Relaxed surfaces of Ca3ZnO4 (R-3c)

Miller indices refer to the conventional cell with roughly a = 7.2 Å, c = 14.2 Å. A slab's termination, or an adsorbate's site, needn't be the most stable one. Unless it was free, the lattice is the bulk crystal's, which may come from another functional.

A (0001) slab (36 Ca, 48 O and 12 Zn atoms), relaxed in r2SCAN:
96
Lattice="7.1988 0 0 0 12.4687 0 0 0 29.1019" pbc="T T F"
Zn 0.046 4.217 8.411
Zn 3.591 10.31 8.419
O 6.138 2.752 8.643
O 1.918 4.378 8.572
O 6.253 5.856 8.6
O 2.639 8.664 8.601
O 5.445 10.07 8.642
O 2.958 12.039 8.623
O 0.019 12.444 8.599
Ca 5.087 0.567 8.707
Ca 1.564 1.508 8.691
Ca 0.562 10.328 8.714
Ca 4.248 4.015 8.805
Ca 1.284 6.806 8.818
Ca 5.189 7.882 8.847
O 3.573 2.136 9.835
O 7.196 8.272 9.965
Zn 0.017 -0.001 10.594
O 5.338 0.017 11.036
O 0.921 1.648 11.005
Ca 2.038 3.675 11.025
O 4.556 4.658 11.012
O 1.717 6.194 11.028
O 4.496 7.833 11.048
Ca 2.168 8.86 11.044
O 0.955 10.844 11.019
Ca 2.988 12.401 11.016
Ca 5.803 2.56 11.058
Ca 6.53 6.148 11.097
Zn 3.564 6.227 11.088
Ca 5.683 9.983 11.064
O 7.183 4.154 12.236
O 3.616 10.39 12.217
O 2.696 3.696 13.345
Zn 0.009 8.324 13.336
Ca 1.439 10.924 13.346
O 2.657 0.474 13.371
Ca 0.636 2.007 13.36
Zn 3.593 2.068 13.362
O 5.45 2.084 13.4
Ca 5.074 4.617 13.411
Ca 1.481 5.737 13.403
O 6.27 6.713 13.378
O 1.863 8.289 13.352
Ca 4.243 8.337 13.392
O 6.267 9.921 13.393
Ca 5.119 12.018 13.36
O 0 0 14.551
O 3.599 6.234 14.551
Ca 2.08 0.45 15.742
O 0.932 2.548 15.709
Ca 2.956 4.131 15.71
O 5.336 4.179 15.75
O 0.929 5.756 15.724
Ca 5.718 6.732 15.699
Ca 2.125 7.851 15.691
O 1.749 10.385 15.702
Zn 3.606 10.401 15.74
Ca 6.562 10.462 15.742
O 4.541 11.995 15.731
Ca 5.76 1.545 15.756
Zn 7.19 4.145 15.766
O 4.503 8.772 15.757
O 3.583 2.078 16.885
O 0.016 8.315 16.866
Ca 1.515 2.486 18.038
Zn 3.635 6.242 18.014
Ca 0.668 6.321 18.005
Ca 1.396 9.909 18.044
Ca 4.211 0.068 18.086
O 6.244 1.625 18.082
Ca 5.031 3.609 18.058
O 2.703 4.635 18.054
O 5.481 6.274 18.074
O 2.642 7.811 18.09
Ca 5.16 8.793 18.077
O 6.278 10.821 18.097
O 1.861 12.452 18.065
Zn 7.181 0.001 18.508
O 0.003 4.196 19.137
O 3.625 10.333 19.267
Ca 2.01 4.586 20.255
Ca 5.914 5.663 20.283
Ca 2.951 8.453 20.297
Ca 6.637 2.14 20.388
Ca 5.635 10.96 20.411
Ca 2.112 11.901 20.395
O 7.18 0.025 20.503
O 4.241 0.43 20.479
O 1.754 2.398 20.459
O 4.56 3.805 20.501
O 0.945 6.613 20.502
O 5.281 8.09 20.53
O 1.061 9.717 20.459
Zn 3.607 2.159 20.683
Zn 7.153 8.251 20.691

A (0001) slab (18 Ca, 24 O and 6 Zn atoms), relaxed in r2SCAN with the first 16 atoms held:
48
Lattice="7.1988 0 0 -3.5994 6.2343 0 0 0 27.9284" pbc="T T F"
Ca 2.114 0.494 12.204
Ca 5.714 1.584 12.204
O 0.927 2.551 12.204
O -1.853 4.156 12.204
Zn 0 4.156 12.204
Ca 2.97 4.156 12.204
O 0.927 5.761 12.204
O 3.599 2.078 13.377
Zn 0 0 14.551
O 1.853 0 14.551
Ca 4.228 0 14.551
O -0.927 1.605 14.551
Ca 1.485 2.572 14.551
Ca -2.114 3.662 14.551
O 2.673 4.629 14.551
O 0 4.156 15.724
Zn 0 0 7.213
O 5.306 0.051 7.429
O 0.991 1.614 7.429
O 4.501 4.569 7.429
Ca -1.323 2.62 7.55
Ca 1.992 3.778 7.55
Ca -0.669 6.07 7.55
O 0 4.156 8.528
O 2.711 0.441 9.765
Zn 3.599 2.078 9.819
O 5.462 2.128 9.765
O 2.625 3.666 9.765
Ca 0.659 2.004 9.884
Ca -2.194 4.661 9.884
Ca 1.534 5.803 9.884
O 0 0 10.87
O 4.5 0.44 16.826
O 1.73 2.118 16.826
O 4.568 3.677 16.826
Ca -0.614 2.133 16.92
Ca 2.059 4.636 16.92
Ca -1.445 5.7 16.92
Zn 3.599 2.078 17.25
O 0 0 17.836
Ca 5.201 0.574 19.198
Ca 1.496 1.444 19.198
O 3.599 2.078 19.243
Ca 4.102 4.217 19.198
O -0.577 2.397 19.314
O 1.812 4.536 19.314
O -1.235 5.536 19.314
Zn 0 4.156 19.529

A (11-20) slab (18 Ca, 24 O and 6 Zn atoms), relaxed in r2SCAN:
48
Lattice="6.2696 0 0 -1.9962 9.3352 0 0 0 25.8182" pbc="T T F"
O 0.051 5.349 7.27
Zn 1.388 6.614 7.549
Ca -1.369 6.76 8.107
O 0.619 8.204 8.397
O 2.836 5.778 8.463
Ca 0.968 4.009 8.85
Ca 4.106 0.585 9.125
O 5.748 2.243 9.25
O 2.589 2.324 9.452
Ca 1.234 0.476 9.714
Ca 3.901 4.192 9.757
O 3.748 8.291 9.881
O -0.532 5.749 10.146
Ca 1.621 6.978 10.363
Zn 4.665 7.054 10.962
Zn 5.719 2.33 11.096
O 1.116 9.286 11.126
O 2.119 4.755 11.164
Ca 2.56 2.372 11.803
O 0.514 1.104 12.024
O 4.656 3.507 12.063
Ca 0.133 5.143 12.546
Ca 3.019 8.895 12.655
O 4.65 7.051 12.827
O 1.515 7.051 12.991
Ca -0.116 8.895 13.163
Ca 3.267 5.143 13.272
O 3.649 1.104 13.795
O 1.521 3.507 13.755
Ca 5.695 2.372 14.015
Zn 2.584 2.33 14.722
O -1.016 4.755 14.654
O 4.25 9.286 14.692
Zn 1.53 7.054 14.856
Ca 4.756 6.978 15.455
O 2.603 5.749 15.672
O 0.613 8.291 15.937
Ca 4.369 0.476 16.104
Ca 0.766 4.192 16.062
O 5.723 2.324 16.366
O 2.613 2.243 16.569
Ca 0.972 0.585 16.693
Ca 4.103 4.009 16.968
O -0.299 5.778 17.355
O 3.753 8.204 17.421
Ca 1.766 6.76 17.711
Zn 4.523 6.614 18.269
O 3.185 5.349 18.549
